Relaxed structures: P42/mnm CrO2(110) on Fm-3m Al(110)

2 cells of CrO2(110) on 3 of Al(110), with [001] along [1-10]; the film is strained by −3.5% and −4.2% in the plane and +4.2% along its normal. The learned potential PET-MAD placed the film on the substrate, for up to three pairs of terminations. DFT then relaxed up to 6 Å on each side of the interface, with the rest of the substrate held and the rest of the film rigid, and the same atoms of each slab alone.

The interface (27 Al, 16 Cr and 32 O atoms), relaxed in r2SCAN+rVV10:
75
Lattice="2.8127 0 0 0 11.9332 0 0 0 38.4" pbc="T T F"
Al 2.812 0.001 6.668
Al 2.812 3.978 6.668
Al 2.812 7.956 6.668
Al 1.405 1.988 7.987
Al 1.405 5.965 7.987
Al 1.405 9.943 7.987
Al 0.001 3.976 9.46
Al 0.001 7.954 9.46
Al 0.001 11.932 9.46
Al 1.407 1.987 10.83
Al 1.407 5.965 10.83
Al 1.407 9.943 10.83
Al 0 0 12.27
Al 0 3.978 12.27
Al 0 7.956 12.27
Al 1.407 1.971 13.672
Al 1.407 5.985 13.671
Al 1.407 9.944 13.672
Al 0.001 3.977 15.03
Al 0.001 8.006 15.108
Al 0.001 11.882 15.108
Al 1.408 2.016 16.439
Al 1.408 5.94 16.436
Al 1.408 9.942 16.873
Al 0.003 3.979 17.861
Al 0.002 0.185 18.014
Al 0.002 7.767 18.016
O 0.002 0.966 19.549
O 0.002 6.981 19.549
O 1.413 8.802 20.697
O 1.413 11.074 20.691
O 1.411 2.808 20.801
O 1.411 5.134 20.795
Cr 1.41 0.979 20.933
Cr 1.41 6.963 20.932
Cr 0.004 3.971 21.108
Cr 0.006 9.939 21.138
O 0.001 0.95 22.178
O 0.001 6.986 22.178
O 2.812 3.975 22.872
O 2.812 9.941 22.871
O 1.407 2.173 24.119
O 1.407 5.772 24.119
O 1.407 8.142 24.135
O 1.406 11.736 24.136
Cr 0 0.988 24.15
Cr 1.407 3.972 24.183
Cr 0 6.957 24.15
Cr 1.407 9.939 24.199
O 0 3.972 25.383
O 0 9.939 25.383
O 0 0.989 26.067
O 0 6.955 26.067
Cr 1.406 0.989 27.349
O 1.406 2.794 27.349
Cr 0 3.972 27.349
O 1.406 5.15 27.349
Cr 1.406 6.955 27.349
O 1.406 8.761 27.349
Cr 0 9.939 27.349
O 1.406 11.116 27.349
O 0 0.989 28.631
O 0 6.955 28.631
O 0 3.972 29.315
O 0 9.939 29.315
Cr 0 0.989 30.598
O 1.406 2.167 30.598
Cr 1.406 3.972 30.598
O 1.406 5.778 30.598
Cr 0 6.955 30.598
O 1.406 8.133 30.598
Cr 1.406 9.939 30.598
O 1.406 11.744 30.598
O 0 3.972 31.88
O 0 9.939 31.88

The strained slab of P42/mnm CrO2(110) alone (16 Cr and 32 O atoms), relaxed in r2SCAN+rVV10:
48
Lattice="2.8127 0 0 0 11.9332 0 0 0 25.6" pbc="T T F"
O 2.8 0.988 6.812
O 2.8 6.955 6.812
Cr 1.371 0.985 7.881
O 1.401 2.822 7.931
O 1.401 5.115 7.924
Cr 1.371 6.952 7.881
O 1.401 8.789 7.931
O 1.401 11.082 7.924
Cr 2.809 3.969 8.231
Cr 2.809 9.935 8.231
O 2.805 0.986 9.267
O 2.805 6.952 9.267
O 2.811 3.97 9.975
O 2.811 9.937 9.975
Cr 2.812 0.986 11.156
O 1.405 2.17 11.196
O 1.405 5.77 11.199
Cr 2.812 6.953 11.156
O 1.405 8.136 11.196
O 1.405 11.736 11.199
Cr 1.403 3.97 11.279
Cr 1.403 9.936 11.279
O 2.809 3.97 12.458
O 2.809 9.936 12.458
O 2.809 0.987 13.142
O 2.809 6.953 13.142
Cr 1.403 0.987 14.424
O 1.403 2.792 14.424
Cr 2.809 3.97 14.424
O 1.403 5.147 14.424
Cr 1.403 6.953 14.424
O 1.403 8.759 14.424
Cr 2.809 9.936 14.424
O 1.403 11.114 14.424
O 2.809 0.987 15.706
O 2.809 6.953 15.706
O 2.809 3.97 16.39
O 2.809 9.936 16.39
Cr 2.809 0.987 17.672
O 1.403 2.164 17.672
Cr 1.403 3.97 17.672
O 1.403 5.776 17.672
Cr 2.809 6.953 17.672
O 1.403 8.131 17.672
Cr 1.403 9.936 17.672
O 1.403 11.742 17.672
O 2.809 3.97 18.954
O 2.809 9.936 18.954
